Relaxed structures from a DFT study of these cases:
- an O vacancy with added H near the interface of amorphous Al2O3 on amorphous InGaZnO4
- an O vacancy near the interface of amorphous Al2O3 on amorphous InGaZnO4

They can include metastable forms and reference structures, such as a clean host or a free molecule. Learned potentials proposed many of the starting structures, and made any amorphous part.

A periodic cell (Al52Ga20In20O158Zn20), relaxed in r2SCAN:
270
Lattice="11 0 0 0 11 0 0 0 25.6374" pbc="T T T"
O 7.586 9.491 0.22
O 0.291 9.927 0.241
Ga 8.307 3.765 0.315
In 2.58 3.957 0.493
Zn 6.95 0.261 0.676
Zn 3.561 0.548 0.678
O 5.719 7.197 0.662
Ga 5.701 5.309 1.081
O 8.976 5.341 1.097
In 3.588 7.522 1.078
O 1.399 7.728 1.131
In 9.422 9.098 1.055
O 5.856 3.235 1.175
In 10.957 6.153 1.171
O 3.846 5.396 1.31
O 3.089 2.212 1.638
O 9.089 2.674 1.61
Zn 10.993 2.9 1.641
O 3.356 9.815 1.586
O 0.413 0.978 1.742
Zn 1.478 9.649 1.844
O 0.937 4.479 2.18
O 5.829 0.292 2.342
O 9.652 7.55 2.538
O 8.808 10.604 2.469
Ga 5.811 2.122 2.575
O 6.4 5.559 2.869
Zn 8.454 5.819 2.96
Ga 10.381 0.308 3.095
O 4.305 7.702 3.09
Ga 2.849 2.03 3.435
Zn 8.862 2.881 3.514
O 0.412 9.732 3.498
In 4.286 9.883 3.482
O 1.061 6.723 3.705
O 7.173 2.086 3.823
O 4.603 2.684 3.89
Zn 4.996 4.696 3.981
Ga 1.343 4.878 3.972
Ga 10.742 7.986 3.977
O 2.911 0.359 4.139
In 7.392 10.923 4.138
O 9.355 4.558 4.261
Zn 2.882 7.124 4.277
In 6.04 7.325 4.298
O 1.637 3.009 4.362
O 10.111 1.471 4.494
O 6.04 9.39 4.452
O 3.21 5.191 4.564
O 7.934 6.901 5.012
Zn 1.615 10.196 5.038
O 2.969 8.839 5.13
Ga 5.711 2.421 5.51
O 6.175 4.228 5.535
O 8.775 10.07 5.494
Zn 0.121 2.959 5.662
O 10.659 8.126 5.776
O 6.583 0.89 5.942
O 0.849 4.912 5.894
In 8.28 4.992 5.971
O 5.056 6.827 6.125
In 2.789 4.049 6.381
In 9.773 0.553 6.506
O 4.134 2.329 6.586
In 8.673 8.245 6.61
Zn 0.288 6.535 6.742
O 0.832 10.752 6.728
In 3.878 8.296 6.943
O 9.711 2.64 7.027
Zn 2.729 0.933 7.107
O 1.486 2.53 7.176
O 4.138 10.4 7.315
Zn 5.644 5.395 7.375
O 9.406 6.3 7.395
O 1.744 7.681 7.609
In 6.346 10.826 7.675
O 7.422 4.44 7.801
O 7.028 8.813 7.799
Ga 0.808 9.292 7.89
O 3.99 4.514 8.028
O 8.426 0.419 8.157
In 8.076 2.562 8.518
O 6.064 1.886 8.642
Ga 4.398 2.719 8.554
O 10.107 9.04 8.603
In 0.239 3.055 8.8
Zn 8.533 5.521 9.034
O 3.316 1.174 9.116
O 4.187 8.326 9.053
Ga 3.864 10.221 9.225
O 5.92 6.115 9.264
O 1.941 9.765 9.344
O 10.937 1.112 9.513
O 9.435 3.816 9.648
Zn 2.245 7.599 9.579
In 6.3 8.149 9.658
O 5.686 10.397 9.814
O 1.69 3.9 10.005
In 9.342 10.947 10.017
Zn 1.632 0.521 10.108
Ga 9.982 7.905 10.123
O 8.311 7.075 10.224
Ga 4.688 5.288 10.334
O 4.534 3.422 10.379
O 0.479 6.921 10.369
Zn 6.094 1.28 10.552
O 8.047 1.529 10.587
O 3.196 6.409 10.761
Ga 2.877 3.007 11.19
O 9.758 9.371 11.292
In 1.202 5.327 11.596
O 2.175 1.399 11.691
In 9.188 2.86 11.726
O 3.392 9.368 11.807
O 5.436 5.931 12.009
Zn 7.528 6.289 11.968
Ga 4.226 7.513 11.963
O 5.902 8.487 11.952
O 5.21 1.228 12.234
O 10.962 3.675 12.258
O 8.121 4.546 12.39
Zn 5.012 10.33 12.373
O 2.839 4.236 12.532
O 10.114 1.059 12.735
Ga 0.933 1.27 13.028
Ga 9.804 8.949 13.096
O 8.311 7.758 13.21
Ga 2.298 9.13 13.307
Zn 4.355 4.899 13.425
O 0.555 8.287 13.402
O 3.266 7.369 13.498
O 0.593 5.62 13.635
Ga 5.931 2.042 13.678
O 7.787 2.188 13.748
Ga 6.699 8.446 13.761
O 1.537 10.759 13.898
O 5.876 3.846 14.012
Al 7.754 4.068 14.049
Al 0.07 4 14.051
O 6.26 10.201 14.054
O 0.989 2.511 14.334
Al 0.661 6.996 14.636
O 9.498 9.946 14.589
In 9.316 1.079 14.771
O 9.443 3.805 14.833
O 7.478 5.591 15.028
O 3.131 9.251 15.094
O 5.749 7.62 15.215
O 4.138 5.711 15.334
Al 3.659 7.525 15.315
O 5.326 1.459 15.37
O 10.221 7.251 15.601
Al 1.96 10.454 15.637
O 1.988 6.793 15.735
Al 6.194 10.939 15.659
O 3.083 3.416 15.826
Al 5.839 5.703 15.818
Al 8.658 6.502 16.037
Al 1.419 2.532 16.077
O 0.677 4.278 16.076
Al 2.463 5.065 16.076
Al 9.844 8.989 16.057
O 7.836 0.321 16.212
O 2.261 1.01 16.307
Al 4.608 2.773 16.406
O 8.2 8.257 16.353
O 0.483 9.68 16.367
O 10.543 1.882 16.47
Al 9.831 3.585 16.658
O 5.756 4.114 16.769
O 5.543 9.763 16.789
Al 6.526 8.231 16.927
O 8.084 2.818 17.233
O 8.939 5.157 17.185
O 3.973 7.678 17.288
O 6.659 6.403 17.361
Al 7.292 4.333 17.617
O 2.744 10.178 17.703
Al 7.908 1.161 17.767
Al 4.204 9.324 17.845
O 4.308 1.95 17.926
O 2.532 5.226 17.85
Al 2.647 1.068 18.144
O 1.55 2.595 18.058
Al 0.999 9.599 18.08
Al 2.746 6.891 18.33
O 10.327 3.527 18.493
O 6.495 0.546 18.643
Al 10.893 1.803 18.634
Al 1.165 4.32 18.634
O 1.385 7.963 18.561
O 10.197 9.11 18.556
O 6.756 8.515 18.709
O 0.879 0.222 18.829
O 9.33 0.826 18.754
O 0.129 5.763 18.888
Al 7.214 6.8 19.141
Al 9.468 5.06 19.209
O 7.479 4.753 19.327
O 8.952 6.848 19.328
Al 10.705 7.454 19.272
Al 5.13 1.529 19.469
O 4.563 9.359 19.632
Al 9.488 10.315 19.655
Al 6.392 9.983 19.788
O 3.347 0.908 19.889
O 3.47 6.755 19.944
O 1.886 4.259 20.342
O 5.961 6.403 20.346
O 0.453 1.934 20.445
O 6.001 2.817 20.454
O 8.001 10.188 20.512
Al 0.982 0.218 20.717
Al 4.855 7.778 20.741
Al 6.167 4.638 20.783
O 5.578 0.367 20.878
O 9.781 4.723 20.941
O 2.076 9.775 20.851
Al 3.767 10.49 20.945
O 0.117 7.494 21.002
Al 2.96 5.489 21.056
O 10.453 10.386 21.086
Al 1.307 3.015 21.475
O 6.21 8.79 21.463
O 4.389 4.589 21.633
Al 6.607 1.672 21.819
Al 0.067 5.798 21.811
Al 1.674 8.189 21.772
O 3.624 8.255 22.009
Al 7.599 9.627 22.139
O 1.836 6.295 22.156
O 8.276 2.353 22.252
O 7.2 4.869 22.3
Al 8.883 4.206 22.389
O 1.009 0.488 22.535
O 2.703 2.473 22.499
O 0.446 3.99 22.639
O 3.877 10.947 22.76
Al 4.154 3.386 22.915
Al 10.618 10.257 22.873
O 6.994 0.114 23.009
O 9.069 9.091 22.994
O 5.622 2.415 23.127
O 9.798 5.954 23.091
Al 2.48 0.871 23.308
O 0.777 8.873 23.277
O 5.038 6.449 23.609
Al 4.156 7.918 23.635
Al 6.592 5.769 23.711
Al 5.358 10.839 23.744
Al 9.29 7.476 23.765
Al 8.715 1.737 23.874
O 10.009 0.545 24.191
O 9.322 3.556 24.207
O 7.592 7.175 24.196
Al 0.108 3.952 24.334
O 5.37 9.133 24.254
O 4.069 3.491 24.684
O 2.84 8.057 24.766
O 2.158 0.55 24.969
Al 5.723 2.659 25.021
Al 1.056 8.407 25.014
O 6.704 4.616 25.098
O 5.205 0.824 25.229
O 7.512 1.964 25.182
O 1.003 5.166 25.217
O 10.277 7.677 25.232
Al 6.57 8.231 25.204
O 0.594 2.592 25.347
Al 0.453 0.758 25.507
